Relaxed structures from a DFT study of Hf(OEt)4 adsorbed on TiN(111), with a full layer of O in the places of the next N, and H on one O in three

They can include metastable forms and reference structures, such as a clean host or a free molecule. Learned potentials proposed many of the starting structures, and made any amorphous part.

A slab (C8H27HfN63O46Ti84), relaxed in vdW-DF2 with the first 84 atoms held:
229
Lattice="14.0279 0 0 -7.014 12.1485 0 0 0 34.8432" pbc="T T F"
O 4.676 0 5.124
O 1.669 0.579 5.124
O 12.692 1.157 5.124
O 9.686 1.736 5.124
O 6.68 2.314 5.124
O 3.674 2.892 5.124
O 0.668 3.471 5.124
O -2.338 4.049 5.124
O 8.684 4.628 5.124
O 5.678 5.206 5.124
O 2.672 5.785 5.124
O -0.334 6.364 5.124
O -3.34 6.942 5.124
O 7.682 7.52 5.124
O 4.676 8.099 5.124
O 1.67 8.677 5.124
O -1.336 9.256 5.124
O -4.342 9.835 5.124
O 6.68 10.413 5.124
O 3.674 10.992 5.124
O 0.668 11.57 5.124
Ti 9.352 0 6.098
Ti 6.346 0.579 6.098
Ti 3.34 1.157 6.098
Ti 0.334 1.736 6.098
Ti 11.356 2.314 6.098
Ti 8.35 2.892 6.098
Ti 5.344 3.471 6.098
Ti 2.338 4.049 6.098
Ti -0.668 4.628 6.098
Ti 10.354 5.206 6.098
Ti 7.348 5.785 6.098
Ti 4.342 6.364 6.098
Ti 1.336 6.942 6.098
Ti -1.67 7.52 6.098
Ti -4.676 8.099 6.098
Ti 6.346 8.677 6.098
Ti 3.34 9.256 6.098
Ti 0.334 9.835 6.098
Ti -2.672 10.413 6.098
Ti -5.678 10.992 6.098
Ti 5.344 11.57 6.098
N 0 0 7.348
N 11.022 0.579 7.348
N 8.016 1.157 7.348
N 5.01 1.736 7.348
N 2.005 2.314 7.348
N -1.002 2.892 7.348
N 10.02 3.471 7.348
N 7.014 4.049 7.348
N 4.008 4.628 7.348
N 1.002 5.206 7.348
N -2.004 5.785 7.348
N 9.018 6.364 7.348
N 6.013 6.942 7.348
N 3.006 7.52 7.348
N 0 8.099 7.348
N -3.006 8.677 7.348
N 8.016 9.256 7.348
N 5.01 9.835 7.348
N 2.005 10.413 7.348
N -1.002 10.992 7.348
N -4.008 11.57 7.348
Ti 4.676 0 8.597
Ti 1.669 0.579 8.597
Ti 12.692 1.157 8.597
Ti 9.686 1.736 8.597
Ti 6.68 2.314 8.597
Ti 3.674 2.892 8.597
Ti 0.668 3.471 8.597
Ti -2.338 4.049 8.597
Ti 8.684 4.628 8.597
Ti 5.678 5.206 8.597
Ti 2.672 5.785 8.597
Ti -0.334 6.364 8.597
Ti -3.34 6.942 8.597
Ti 7.682 7.52 8.597
Ti 4.676 8.099 8.597
Ti 1.67 8.677 8.597
Ti -1.336 9.256 8.597
Ti -4.342 9.835 8.597
Ti 6.68 10.413 8.597
Ti 3.674 10.992 8.597
Ti 0.668 11.57 8.597
N 0.327 1.736 9.85
N 5.348 3.468 9.845
N 2.343 4.045 9.839
N -0.672 4.62 9.849
N 4.348 6.36 9.84
N 1.334 6.945 9.843
N -1.665 7.521 9.848
N 9.349 -0.001 9.857
N 6.355 0.584 9.857
N 3.342 1.151 9.851
N 11.359 2.314 9.853
N 8.352 2.89 9.854
N 10.354 5.209 9.857
N 7.353 5.784 9.85
N -4.673 8.092 9.852
N 6.346 8.682 9.851
N 3.349 9.26 9.851
N 0.335 9.835 9.85
N -2.67 10.415 9.855
N -5.67 10.993 9.852
N 5.345 11.567 9.852
Ti 11.025 0.586 11.097
Ti 8.039 1.155 11.118
Ti 5.014 1.734 11.11
Ti 1.996 2.314 11.098
Ti -1.004 2.896 11.139
Ti 10.016 3.468 11.101
Ti 7.014 4.044 11.11
Ti 4.014 4.625 11.098
Ti 1 5.194 11.061
Ti -2.002 5.785 11.104
Ti 9.012 6.355 11.117
Ti 6.014 6.946 11.105
Ti 3.02 7.521 11.07
Ti 0.006 8.099 11.131
Ti -3.006 8.669 11.093
Ti 8.026 9.256 11.096
Ti 5.009 9.84 11.135
Ti 2.012 10.409 11.107
Ti -0.991 11.008 11.102
Ti -3.996 11.57 11.132
Ti 7.016 12.14 11.097
N 3.689 2.896 12.339
N 5.677 5.199 12.343
N 2.674 5.787 12.312
N -0.34 6.361 12.341
N 1.672 8.686 12.342
N 4.67 0 12.373
N 1.679 0.567 12.364
N 12.696 1.163 12.371
N 9.671 1.726 12.377
N 6.679 2.313 12.38
N 0.659 3.471 12.355
N -2.315 4.042 12.378
N 8.697 4.64 12.373
N -3.328 6.941 12.376
N 7.703 7.511 12.362
N 4.672 8.104 12.364
N -1.326 9.251 12.36
N -4.335 9.845 12.367
N 6.672 10.404 12.367
N 3.682 10.969 12.381
N 0.668 11.571 12.382
Ti 2.319 4.009 13.506
Ti 1.349 6.94 13.496
Ti 6.252 0.569 13.596
Ti 3.358 1.246 13.576
Ti 0.413 1.678 13.58
Ti 11.26 2.276 13.587
Ti 8.357 2.988 13.591
Ti 5.353 3.486 13.607
Ti -0.605 4.715 13.586
Ti 10.452 5.151 13.586
Ti 7.272 5.753 13.582
Ti 4.382 6.383 13.551
Ti -4.646 8.184 13.577
Ti 6.421 8.613 13.572
Ti 3.256 9.167 13.605
Ti 0.334 9.858 13.648
Ti -2.597 10.359 13.571
Ti -5.769 10.958 13.586
Ti 5.359 11.659 13.585
Ti 2.402 12.062 13.584
Ti -1.677 7.521 13.663
O 0.008 0 14.611
O 11.025 0.569 14.614
O 4.995 1.771 14.638
O 2.007 2.33 14.597
O 10.026 3.473 14.609
O 7.006 4.053 14.611
O -1.972 5.792 14.616
O 6.011 6.94 14.59
O 0.015 8.09 14.6
O -2.993 8.669 14.609
O 8.025 9.248 14.606
O 2.008 10.381 14.62
O -0.99 10.997 14.616
O 8.02 1.157 14.733
O -0.995 2.892 14.714
O 3.897 4.718 14.699
O 1.123 5.238 14.707
O 9.026 6.359 14.725
O 2.99 7.375 14.689
O 5.015 9.821 14.723
O -4.004 11.57 14.726
H 8.032 1.161 15.704
H -1.004 2.864 15.684
H 9.02 6.357 15.695
H 5.033 9.838 15.693
H -4.004 11.548 15.696
H 0.66 7.698 16.095
H 4.322 3.187 16.283
Hf 2.642 5.588 16.381
O 1.211 7.336 16.845
H -0.547 4.898 17.003
H 5.718 7.395 16.965
O 3.841 3.549 17.051
H 4.908 1.021 17.23
H 3.875 9.149 17.243
H -0.191 9.674 17.239
H 2.544 1.922 17.267
H 0.001 2.397 17.311
O 3.956 6.483 17.515
O 1.418 4.648 17.643
H 1.526 9.931 17.575
C 3.343 2.405 17.836
C 5.02 7.388 17.809
C 0.014 4.509 17.865
C 0.614 9.458 17.945
C 4.481 1.433 18.148
C -0.353 3.04 18.125
C 0.808 7.952 18.116
C 4.492 8.805 18.079
H -1.437 2.925 18.227
H 5.326 9.501 18.223
H -0.113 7.471 18.456
H 5.274 1.931 18.709
H 2.918 2.844 18.734
H -0.275 5.111 18.737
H 5.555 7.015 18.691
H 4.1 0.605 18.752
H 1.607 7.716 18.818
H 0.352 9.903 18.909
H 0.118 2.68 19.043
H 3.871 8.831 18.977
